Relaxed surfaces of LaCaAgSe2S (Pnma)

Miller indices refer to the conventional cell with roughly a = 10.6 Å, b = 4.1 Å, c = 13.6 Å. A slab's termination, or an adsorbate's site, needn't be the most stable one. Unless it was free, the lattice is the bulk crystal's, which may come from another functional.

A (101) slab (8 Ag, 8 Ca, 8 La, 8 S and 16 Se atoms), relaxed in r2SCAN:
48
Lattice="4.1015 0 0 0 17.3773 0 0 0 32.346" pbc="T T F"
Ag 3.076 15.619 8.088
Se 3.076 0.838 8.414
Se 1.025 14.039 8.589
Se 1.025 9.787 8.808
S 1.025 5.559 9.218
Ca 3.076 7.659 9.485
La 3.076 3.511 9.578
La 3.076 12.112 9.708
Ca 1.025 16.992 10.115
Ag 1.025 9.626 11.411
Se 1.025 2.514 11.477
S 1.025 12.127 11.872
S 3.076 16.026 11.96
Ag 3.076 1.114 12.335
Se 3.076 8.307 12.478
Ca 3.076 11.216 13.62
S 3.076 5.002 13.903
La 1.025 16.077 14.121
Ca 1.025 3.033 14.385
La 1.025 7.092 14.438
Se 3.076 0.928 14.981
Se 3.076 13.97 14.953
Se 1.025 10.066 15.511
Ag 1.025 12.681 15.949
Ag 3.076 4.696 16.397
Se 3.076 7.311 16.835
Se 1.025 3.407 17.393
Se 1.025 16.449 17.365
La 3.076 10.285 17.908
Ca 3.076 14.345 17.961
La 3.076 1.3 18.225
S 1.025 12.375 18.443
Ca 1.025 6.161 18.726
Se 1.025 9.07 19.868
Ag 1.025 16.264 20.011
S 1.025 1.352 20.386
S 3.076 5.251 20.474
Ag 3.076 7.752 20.935
Se 3.076 14.863 20.869
Ca 3.076 0.385 22.231
La 1.025 5.265 22.638
La 1.025 13.867 22.768
Ca 1.025 9.719 22.86
S 3.076 11.818 23.128
Se 3.076 7.59 23.538
Se 3.076 3.338 23.757
Se 1.025 16.539 23.932
Ag 1.025 1.759 24.258

A (213) slab (16 Ag, 16 Ca, 16 La, 16 S and 32 Se atoms), relaxed in r2SCAN with the first 48 atoms held:
96
Lattice="13.5292 0 0 -6.0687 16.7918 0 0 0 28.0857" pbc="T T F"
La -1.058 7.388 12.02
S -2.661 13.818 11.953
Se 1.469 13.05 12.104
Se 11.661 4.479 12.348
Se 7.755 5.118 12.314
S 1.616 8.722 12.312
La 3.146 15.573 12.313
Ag 0.201 10.788 12.466
Ca 3.558 10.819 12.464
Se 12.032 0.081 12.715
Ag 10.442 2.196 12.739
Ca -3.206 11.1 12.666
Ag 6.966 11.109 12.696
Se 5.375 13.223 12.72
Ca 7.085 2.204 12.769
Ca 0.32 2.485 12.971
Ag 3.677 2.517 12.969
S 2.262 4.582 13.123
Se 9.653 8.186 13.121
Se 5.746 8.825 13.087
La 8.194 14.523 13.122
Se 2.41 0.254 13.331
La 4.936 5.917 13.415
S 0.471 16.278 13.483
S 8.381 11.917 14.603
La 9.985 5.487 14.67
Se -1.018 11.15 14.754
Se 9.175 2.579 14.998
Se 5.268 3.218 14.964
S -0.87 6.821 14.963
La 0.659 13.673 14.963
Ag -2.285 8.887 15.116
Ca 1.071 8.918 15.115
Ag 4.479 9.208 15.346
Ca 7.836 9.199 15.316
Ca 4.598 0.304 15.42
Ag 7.955 0.295 15.39
Se 2.889 11.323 15.37
Se 3.477 14.972 15.366
Ag 1.19 0.616 15.62
Ca 11.363 0.585 15.622
Se 3.26 6.924 15.738
S -0.225 2.682 15.774
Se 7.166 6.285 15.772
La 5.707 12.622 15.773
Se 7.384 15.145 15.982
La 2.45 4.016 16.066
S -2.016 14.378 16.133
Se 0.571 11.825 7.972
S 11.027 2.902 8.311
Ag -0.872 4.488 9.053
Ag 2.605 12.782 9.214
Se 0.467 6.574 9.52
La 1.447 9.515 9.454
Se 4.013 14.976 9.45
La 11.734 0.624 9.722
S 4.001 10.632 9.802
Ca 5.813 12.773 9.894
Se 7.882 15.144 9.929
Se 0.952 2.184 10.098
Se 8.045 10.68 10.248
Ca -0.708 12.775 10.225
Ca 9.615 3.875 10.301
Ag -4.299 12.926 10.283
Ca 2.481 4.703 10.391
La 2.816 0.015 10.532
Ag 5.729 4.338 10.507
S 4.76 6.543 10.516
Se 4.997 1.969 10.64
Se -1.487 9.995 10.585
S 8.961 1.326 10.943
La 7.248 7.962 10.951
La 7.673 3.442 17.135
S 5.96 10.078 17.142
Se 9.925 9.434 17.446
Se 2.879 1.408 17.501
S 10.161 4.861 17.57
Ag 9.192 7.065 17.579
La -1.424 11.389 17.554
Ca -1.09 6.701 17.695
Se 6.876 0.724 17.837
Ca 5.306 7.529 17.785
Ag -0.378 15.269 17.803
Ca -3.969 15.421 17.861
Se 0.44 9.219 17.988
Se 0.971 13.051 18.157
Ca 3.04 15.423 18.192
S 10.92 0.771 18.284
La 3.188 10.78 18.364
La -0.055 1.888 18.632
Se 0.925 4.829 18.566
Se 4.84 13.22 18.635
Ag 6.247 15.414 18.872
Ag 2.264 6.915 19.033
S 3.894 8.501 19.775
Se -5.247 16.37 20.113

A (012) slab (12 Ag, 12 Ca, 12 La, 12 S and 24 Se atoms), relaxed in r2SCAN with the first 33 atoms held:
72
Lattice="10.7587 0 0 0 15.922 0 0 0 27.0213" pbc="T T F"
Se 7.821 4.339 11.335
Se 5.791 8.276 11.309
S 9.571 8.307 11.327
La 8.366 1.421 11.974
Ca 5.07 5.417 11.983
Ag 2.967 13.357 11.97
Ca 10.449 5.714 12.161
La 2.987 9.71 12.171
Ag 8.347 13.696 12.174
S 4.192 2.824 12.817
Se 0.412 2.855 12.836
Se 2.442 6.791 12.809
Se 8.317 11.244 13.093
S 6.567 15.211 13.085
Se 10.347 15.18 13.066
Ag 2.412 4.34 13.728
La 7.772 8.325 13.731
Ca 0.31 12.321 13.741
La 2.392 0.692 13.928
Ag 7.791 4.678 13.932
Ca 5.689 12.618 13.919
S 1.188 9.728 14.575
Se 4.967 9.759 14.593
Se 2.937 13.696 14.567
Se 5.791 6.163 14.824
S 9.571 6.194 14.843
Se 7.821 2.226 14.851
Ca 5.07 3.304 15.498
Ag 2.967 11.244 15.486
La 8.366 15.23 15.489
Ca 10.449 3.601 15.677
La 2.987 7.597 15.686
Ag 8.347 11.582 15.689
Se 7.861 6.528 7.703
Ca 5.024 7.136 8.641
La 8.431 3.638 8.705
Ca 10.596 7.604 8.843
Ag 8.373 15.68 8.954
Se 2.548 8.666 9.079
Se 0.336 4.876 9.36
Se 10.39 1.371 9.459
S 4.277 4.667 9.465
Se 8.477 13.211 9.452
S 6.674 1.409 9.589
Ag 2.453 6.295 10.127
Ag 7.795 6.834 10.275
Ca 0.366 14.358 10.367
La 2.326 2.796 10.453
La 7.595 10.623 10.476
Ca 5.652 14.829 10.503
Se 2.908 15.778 10.877
Se 5.05 11.94 11.075
S 1.158 11.788 11.245
S 4.069 0.658 16.282
Se 0.306 0.718 16.439
Se 2.42 4.665 16.358
S 6.576 13.227 16.427
Se 10.409 13.027 16.588
Se 8.305 9.186 16.756
Ag 2.357 2.206 17.107
Ca 0.27 10.167 17.133
La 7.724 6.228 17.245
La 2.245 14.457 17.179
Ca 5.762 10.656 17.276
Ag 7.796 2.948 17.425
S 9.596 4.456 18.14
S 1.356 7.65 18.082
Se 5.108 7.829 18.219
Se 3.159 11.81 18.192
Se 5.611 4.073 18.367
Ag 2.968 9.369 18.681
La 3.338 5.699 18.894

A (210) slab (16 Ag, 16 Ca, 16 La, 16 S and 32 Se atoms), relaxed in r2SCAN with the first 60 atoms held:
96
Lattice="13.5292 0 0 0 13.6463 0 0 0 32.1385" pbc="T T F"
Se 13.235 1.482 12.242
Se 6.47 5.341 12.242
Ag 2.981 10.037 12.161
Ca 13.154 10.062 12.18
Ca 6.389 10.408 12.18
Ag 9.746 10.432 12.161
Ca 4.653 3.239 13.435
Ca 11.418 3.585 13.435
Se 4.572 8.305 13.373
Se 11.337 12.165 13.373
Ag 1.296 3.214 13.455
Ag 8.061 3.609 13.455
La 1.754 7.014 13.803
Se 8.479 8.804 13.773
Se 1.714 11.665 13.773
La 8.518 13.455 13.803
S 12.609 8.269 14.343
S 5.844 12.201 14.343
S 2.711 1.446 14.534
S 9.476 5.378 14.534
La 0.037 0.191 15.073
Se 6.841 1.981 15.104
Se 0.077 4.842 15.104
La 6.802 6.632 15.073
Ag 0.495 10.037 15.422
Ca 10.667 10.062 15.442
Ca 3.902 10.408 15.442
Ag 7.259 10.432 15.422
Se 10.748 1.482 15.504
Se 3.984 5.341 15.504
Se 2.085 8.305 16.635
Se 8.85 12.165 16.635
Ca 2.166 3.239 16.697
Ag 12.339 3.214 16.716
Ag 5.574 3.609 16.716
Ca 8.931 3.585 16.697
Se 5.992 8.804 17.035
Se 12.756 11.665 17.035
La 12.796 7.014 17.065
La 6.031 13.455 17.065
S 10.122 8.269 17.605
S 3.357 12.201 17.605
S 0.225 1.446 17.795
S 6.989 5.378 17.795
La 11.08 0.191 18.335
La 4.315 6.632 18.335
Se 4.355 1.981 18.365
Se 11.119 4.842 18.365
Ag 11.537 10.037 18.684
Ca 8.18 10.062 18.703
Ca 1.416 10.408 18.703
Ag 4.772 10.432 18.684
Se 8.261 1.482 18.765
Se 1.497 5.341 18.765
Se 13.127 8.305 19.897
Se 6.363 12.165 19.897
Ag 9.852 3.214 19.978
Ca 13.209 3.239 19.958
Ag 3.087 3.609 19.978
Ca 6.444 3.585 19.958
S 3.602 8.078 8.191
S 10.367 12.391 8.191
Ag 5.112 9.786 9.092
Ag 11.877 10.683 9.092
Ca 2.052 10 9.161
Ca 8.817 10.469 9.161
Se 7.062 8.353 10.077
Se 0.298 12.117 10.077
Se 10.958 8.7 10.471
Se 4.194 11.769 10.471
La 4.23 6.945 10.642
La 10.995 13.524 10.642
S 1.494 8.242 11.222
S 8.259 12.227 11.222
Se 9.483 2.093 11.831
Se 2.718 4.73 11.831
La 8.972 6.877 11.765
La 2.207 13.592 11.765
Se 3.35 8.917 20.307
Se 10.115 11.553 20.307
La 3.861 0.054 20.373
La 10.626 6.769 20.373
S 11.339 1.419 20.916
S 4.574 5.404 20.916
La 8.603 0.122 21.496
La 1.839 6.701 21.496
Se 1.875 1.877 21.667
Se 8.64 4.946 21.667
Se 5.771 1.529 22.061
Se 12.536 5.294 22.061
Ag 7.721 2.963 23.046
Ca 10.781 3.177 22.978
Ca 4.016 3.646 22.978
Ag 0.957 3.86 23.046
S 9.231 1.255 23.947
S 2.467 5.568 23.947
